Relaxed structures from a DFT study of CH3C(CH2)NCCHN adsorbed on Ni-terminated δ-Ni2Si(100) (axes b < a < c)

They can include metastable forms and reference structures, such as a clean host or a free molecule. Learned potentials proposed many of the starting structures, and made any amorphous part.

A slab (C5H6N2Ni48Si24), relaxed in rev-vdW-DF2 with the first 32 atoms held:
85
Lattice="10.2355 0 0 -0.551 10.2207 0 0 0 25" pbc="T T F"
Ni 0.311 1.679 6
Ni 7.85 4.234 6
Ni 5.154 6.789 6
Ni 2.457 9.344 6
Ni 4.737 0.949 6.646
Ni 2.041 3.504 6.646
Ni 9.58 6.059 6.646
Ni 6.883 8.614 6.646
Si 9.008 0.055 6.872
Si 6.311 2.61 6.872
Si 3.615 5.165 6.872
Si 0.918 7.72 6.872
Si 2.542 1.332 7.232
Si -0.155 3.887 7.232
Si 7.384 6.443 7.232
Si 4.687 8.998 7.232
Ni 8.507 2.226 7.459
Ni 5.81 4.782 7.459
Ni 3.114 7.337 7.459
Ni 0.417 9.892 7.459
Ni 6.777 0.401 8.104
Ni 4.081 2.956 8.104
Ni 1.384 5.511 8.104
Ni 8.923 8.067 8.104
Ni 0.762 2.154 8.508
Ni 8.3 4.709 8.508
Ni 5.604 7.264 8.508
Ni 2.907 9.819 8.508
Ni 9.268 0.329 9.154
Ni 6.571 2.884 9.154
Ni 3.874 5.439 9.154
Ni 1.178 7.994 9.154
Si 4.979 1.21 9.208
Si 7.135 8.881 9.324
Si 2.299 3.772 9.39
Si 9.845 6.33 9.362
Si 8.764 2.47 9.775
Si 6.032 5.046 9.785
Si 3.324 7.563 9.786
Si 0.639 10.115 9.78
Ni 2.79 1.575 9.946
Ni 0.08 4.131 9.93
Ni 7.62 6.687 9.907
Ni 4.914 9.253 9.907
Ni 7.229 0.847 10.54
Ni 1.788 5.899 10.535
Ni 4.478 3.449 10.569
Ni 9.297 8.472 10.573
Ni 7.902 4.294 11.029
Ni 2.517 9.406 11.032
Ni 0.409 1.712 11.063
Ni 5.168 6.869 11.072
Ni 4.82 1.016 11.398
Ni 6.772 8.649 11.541
Ni 9.549 6.061 11.599
Ni 2.099 3.389 11.654
Si 6.367 2.679 11.956
Si 8.95 0.004 12.093
Ni 8.564 2.232 12.216
Ni 5.785 4.817 12.237
Si 7.359 6.478 12.216
Ni 3.009 7.278 12.186
Si 4.518 9.006 12.248
Ni 0.373 9.814 12.182
Si 2.581 1.145 12.312
Si -0.11 3.884 12.252
Si 3.548 5.072 12.298
Si 0.778 7.624 12.397
Ni 6.801 0.59 12.928
Ni 1.363 5.456 12.91
Ni 4.242 2.879 12.98
Ni 8.758 8.097 13.021
N 3.401 1.358 13.861
C 4.775 9.931 13.927
C 4.483 0.803 14.415
N 6.014 9.792 14.548
H 5.061 7.271 14.638
C 6.678 8.685 14.89
C 8.109 8.656 14.898
H 8.583 9.638 15.011
C 5.884 7.491 15.338
H 4.773 1.169 15.414
H 6.522 6.604 15.433
H 8.544 7.876 15.534
H 5.428 7.707 16.318

A slab (C5H6N2Ni48Si24), relaxed in rev-vdW-DF2 with the first 32 atoms held:
85
Lattice="10.2355 0 0 -0.551 10.2207 0 0 0 25" pbc="T T F"
Ni 0.311 1.679 6
Ni 7.85 4.234 6
Ni 5.154 6.789 6
Ni 2.457 9.344 6
Ni 4.737 0.949 6.646
Ni 2.041 3.504 6.646
Ni 9.58 6.059 6.646
Ni 6.883 8.614 6.646
Si 9.008 0.055 6.872
Si 6.311 2.61 6.872
Si 3.615 5.165 6.872
Si 0.918 7.72 6.872
Si 2.542 1.332 7.232
Si -0.155 3.887 7.232
Si 7.384 6.443 7.232
Si 4.687 8.998 7.232
Ni 8.507 2.226 7.459
Ni 5.81 4.782 7.459
Ni 3.114 7.337 7.459
Ni 0.417 9.892 7.459
Ni 6.777 0.401 8.104
Ni 4.081 2.956 8.104
Ni 1.384 5.511 8.104
Ni 8.923 8.067 8.104
Ni 0.762 2.154 8.508
Ni 8.3 4.709 8.508
Ni 5.604 7.264 8.508
Ni 2.907 9.819 8.508
Ni 9.268 0.329 9.154
Ni 6.571 2.884 9.154
Ni 3.874 5.439 9.154
Ni 1.178 7.994 9.154
Si 4.997 1.223 9.32
Si 2.3 3.779 9.316
Si 9.84 6.333 9.327
Si 7.142 8.887 9.317
Si 8.734 2.47 9.783
Si 6.038 5.021 9.793
Si 3.34 7.578 9.788
Si 0.645 10.131 9.766
Ni 2.786 1.589 9.901
Ni 0.076 4.135 9.908
Ni 7.626 6.696 9.917
Ni 4.921 9.239 9.907
Ni 7.171 0.85 10.529
Ni 1.807 5.934 10.524
Ni 4.507 3.401 10.59
Ni 9.381 8.526 10.619
Ni 0.359 1.697 11.036
Ni 2.459 9.388 11.05
Ni 7.883 4.273 11.057
Ni 5.176 6.811 11.061
Ni 4.719 0.947 11.544
Ni 2.048 3.482 11.533
Ni 6.85 8.569 11.535
Ni 9.551 6.038 11.552
Si 8.378 10.184 12.116
Si 2.474 1.241 12.155
Ni 8.487 2.188 12.199
Si -0.157 3.859 12.231
Si 3.556 5.106 12.239
Si 7.363 6.422 12.242
Ni 3.067 7.316 12.214
Si 0.824 7.653 12.226
Si 4.653 8.989 12.233
Si 6.251 2.537 12.258
Ni 5.782 4.742 12.251
Ni 0.352 9.86 12.433
Ni 6.752 0.354 12.876
Ni 1.353 5.472 12.863
Ni 4.048 2.932 13.045
Ni 8.853 8.013 13.034
N 2.82 1.715 13.86
C 1.039 0.144 14.314
C 2.071 1.133 14.737
H 7.808 0.195 14.977
C 9.199 7.641 15.016
H -0.001 7.315 15.128
C 8.912 9.013 15.113
N -0.315 9.947 15.227
H 8.439 6.93 15.351
H 6.787 8.724 15.386
C 7.548 9.5 15.535
H 2.15 1.37 15.809
H 7.575 9.782 16.601

A slab (C5H6N2Ni48Si24), relaxed in rev-vdW-DF2 with the first 32 atoms held:
85
Lattice="10.2355 0 0 -0.551 10.2207 0 0 0 25" pbc="T T F"
Ni 0.311 1.679 6
Ni 7.85 4.234 6
Ni 5.154 6.789 6
Ni 2.457 9.344 6
Ni 4.737 0.949 6.646
Ni 2.041 3.504 6.646
Ni 9.58 6.059 6.646
Ni 6.883 8.614 6.646
Si 9.008 0.055 6.872
Si 6.311 2.61 6.872
Si 3.615 5.165 6.872
Si 0.918 7.72 6.872
Si 2.542 1.332 7.232
Si -0.155 3.887 7.232
Si 7.384 6.443 7.232
Si 4.687 8.998 7.232
Ni 8.507 2.226 7.459
Ni 5.81 4.782 7.459
Ni 3.114 7.337 7.459
Ni 0.417 9.892 7.459
Ni 6.777 0.401 8.104
Ni 4.081 2.956 8.104
Ni 1.384 5.511 8.104
Ni 8.923 8.067 8.104
Ni 0.762 2.154 8.508
Ni 8.3 4.709 8.508
Ni 5.604 7.264 8.508
Ni 2.907 9.819 8.508
Ni 9.268 0.329 9.154
Ni 6.571 2.884 9.154
Ni 3.874 5.439 9.154
Ni 1.178 7.994 9.154
Si 4.977 1.218 9.255
Si 9.847 6.321 9.349
Si 7.136 8.872 9.309
Si 2.289 3.78 9.361
Si 8.755 2.483 9.761
Si 6.04 5.048 9.78
Si 3.354 7.575 9.792
Si 0.672 10.144 9.756
Ni 2.768 1.585 9.927
Ni 7.645 6.706 9.926
Ni 4.926 9.251 9.891
Ni 0.087 4.132 9.963
Ni 1.82 5.94 10.533
Ni 7.195 0.862 10.55
Ni 4.432 3.443 10.555
Ni 9.403 8.555 10.583
Ni 7.901 4.253 11.022
Ni 5.259 6.904 11.025
Ni 0.3 1.647 11.062
Ni 2.435 9.345 11.083
Ni 4.698 0.913 11.458
Ni 2.014 3.427 11.611
Ni 9.557 6.03 11.587
Ni 6.911 8.661 11.562
Si 9.011 0.08 11.924
Si 6.232 2.627 11.864
Si 0.923 7.61 12.15
Ni 5.791 4.83 12.188
Ni 3.154 7.247 12.223
Si 4.667 8.991 12.221
Si 2.564 1.297 12.266
Si -0.187 3.831 12.302
Si 7.407 6.478 12.264
Si 3.535 5.01 12.356
Ni 8.396 2.244 12.457
Ni 0.513 9.832 12.533
Ni 6.607 0.472 12.946
Ni 1.344 5.45 12.885
Ni 4.178 2.856 12.982
Ni 8.986 8.01 12.989
N 9.103 9.864 13.589
C 8.005 1.266 14.141
C 8.964 0.283 14.547
N 6.762 1.349 14.712
C 4.586 2.334 14.933
H 7.584 3.863 14.905
H 4.177 1.319 14.976
C 6.006 2.409 15.025
H 4.035 3.074 15.523
C 6.698 3.643 15.524
H 6.019 4.505 15.517
H 9.106 0.024 15.605
H 7.049 3.476 16.556

A slab (C5H6N2Ni48Si24), relaxed in rev-vdW-DF2 with the first 32 atoms held:
85
Lattice="10.2355 0 0 -0.551 10.2207 0 0 0 25" pbc="T T F"
Ni 0.311 1.679 6
Ni 7.85 4.234 6
Ni 5.154 6.789 6
Ni 2.457 9.344 6
Ni 4.737 0.949 6.646
Ni 2.041 3.504 6.646
Ni 9.58 6.059 6.646
Ni 6.883 8.614 6.646
Si 9.008 0.055 6.872
Si 6.311 2.61 6.872
Si 3.615 5.165 6.872
Si 0.918 7.72 6.872
Si 2.542 1.332 7.232
Si -0.155 3.887 7.232
Si 7.384 6.443 7.232
Si 4.687 8.998 7.232
Ni 8.507 2.226 7.459
Ni 5.81 4.782 7.459
Ni 3.114 7.337 7.459
Ni 0.417 9.892 7.459
Ni 6.777 0.401 8.104
Ni 4.081 2.956 8.104
Ni 1.384 5.511 8.104
Ni 8.923 8.067 8.104
Ni 0.762 2.154 8.508
Ni 8.3 4.709 8.508
Ni 5.604 7.264 8.508
Ni 2.907 9.819 8.508
Ni 9.268 0.329 9.154
Ni 6.571 2.884 9.154
Ni 3.874 5.439 9.154
Ni 1.178 7.994 9.154
Si 2.302 3.763 9.325
Si 9.823 6.314 9.264
Si 7.127 8.88 9.346
Si 4.989 1.223 9.352
Si 8.747 2.502 9.743
Si 3.387 7.608 9.716
Si 6.041 5.05 9.796
Si 0.669 10.157 9.766
Ni 0.097 4.139 9.915
Ni 7.611 6.689 9.938
Ni 2.782 1.589 9.959
Ni 4.947 9.27 9.961
Ni 4.511 3.421 10.524
Ni 1.917 5.94 10.538
Ni 9.321 8.51 10.548
Ni 7.233 0.91 10.579
Ni 0.287 1.728 11.038
Ni 2.526 9.325 11.037
Ni 7.887 4.215 11.063
Ni 5.08 6.891 11.126
Ni 9.589 6.006 11.482
Ni 4.703 0.933 11.595
Ni 1.999 3.511 11.573
Ni 6.923 8.603 11.618
Si 0.968 7.66 11.755
Si 9.022 0.088 11.87
Si 6.209 2.603 12.137
Ni 5.802 4.82 12.218
Si 3.558 5.146 12.174
Si 2.506 1.355 12.297
Si -0.164 3.898 12.273
Si 7.461 6.433 12.283
Si 4.673 9.004 12.306
Ni 0.445 9.86 12.282
Ni 8.448 2.311 12.526
Ni 3.051 7.359 12.658
Ni 4.034 2.971 12.871
Ni 1.36 5.568 12.926
Ni 6.703 0.442 12.98
Ni 9.219 7.887 13.007
N 8.525 0.623 13.558
C -0.374 9.487 14.03
C 2.034 6.832 14.533
C 8.723 10.199 14.482
H 1.276 5.977 14.647
N 0.149 8.343 14.583
C 1.431 8.093 14.856
H 2.163 10.105 14.871
H 2.943 6.595 15.096
H 8.987 0.001 15.541
C 2.234 9.192 15.488
H 3.29 8.915 15.592
H 1.822 9.438 16.48

A slab (C5H6N2Ni48Si24), relaxed in rev-vdW-DF2 with the first 32 atoms held:
85
Lattice="10.2355 0 0 -0.551 10.2207 0 0 0 25" pbc="T T F"
Ni 0.311 1.679 6
Ni 7.85 4.234 6
Ni 5.154 6.789 6
Ni 2.457 9.344 6
Ni 4.737 0.949 6.646
Ni 2.041 3.504 6.646
Ni 9.58 6.059 6.646
Ni 6.883 8.614 6.646
Si 9.008 0.055 6.872
Si 6.311 2.61 6.872
Si 3.615 5.165 6.872
Si 0.918 7.72 6.872
Si 2.542 1.332 7.232
Si -0.155 3.887 7.232
Si 7.384 6.443 7.232
Si 4.687 8.998 7.232
Ni 8.507 2.226 7.459
Ni 5.81 4.782 7.459
Ni 3.114 7.337 7.459
Ni 0.417 9.892 7.459
Ni 6.777 0.401 8.104
Ni 4.081 2.956 8.104
Ni 1.384 5.511 8.104
Ni 8.923 8.067 8.104
Ni 0.762 2.154 8.508
Ni 8.3 4.709 8.508
Ni 5.604 7.264 8.508
Ni 2.907 9.819 8.508
Ni 9.268 0.329 9.154
Ni 6.571 2.884 9.154
Ni 3.874 5.439 9.154
Ni 1.178 7.994 9.154
Si 2.294 3.769 9.262
Si 9.831 6.34 9.337
Si 5.007 1.214 9.363
Si 7.144 8.894 9.359
Si 8.725 2.467 9.79
Si 6.047 5.015 9.782
Si 3.342 7.591 9.777
Si 0.635 10.132 9.794
Ni 2.777 1.566 9.893
Ni 0.08 4.144 9.888
Ni 7.618 6.696 9.927
Ni 4.932 9.254 9.938
Ni 9.345 8.493 10.538
Ni 7.241 0.873 10.594
Ni 4.502 3.35 10.567
Ni 1.777 5.981 10.584
Ni 0.307 1.74 11.021
Ni 7.934 4.279 11.018
Ni 5.191 6.825 11.035
Ni 2.477 9.375 11.048
Ni 2.026 3.482 11.468
Ni 4.652 0.932 11.606
Ni 9.621 6.08 11.596
Ni 6.859 8.573 11.588
Si 3.601 5.136 11.914
Si 2.484 1.365 12.23
Si 6.19 2.497 12.223
Si -0.135 3.954 12.166
Ni 5.83 4.741 12.197
Ni 3.094 7.309 12.233
Ni 0.365 9.892 12.204
Si 7.408 6.411 12.257
Si 0.876 7.694 12.299
Si 4.648 8.972 12.259
Si 8.355 10.192 12.286
Ni 8.395 2.159 12.412
Ni 6.674 0.313 12.927
Ni 8.894 8.045 12.915
Ni 4.011 3.071 13.017
Ni 1.446 5.469 13.069
N 9.453 3.141 13.621
C 0.901 4.414 14.562
C -0.146 3.442 14.721
N 2.173 4.512 14.7
C 4.499 3.858 14.841
H 4.769 4.913 14.761
C 3.141 3.504 14.94
H 1.8 1.817 15.231
H 5.242 3.206 15.304
C 2.675 2.289 15.701
H 9.846 2.993 15.693
H 3.479 1.544 15.753
H 2.396 2.576 16.73
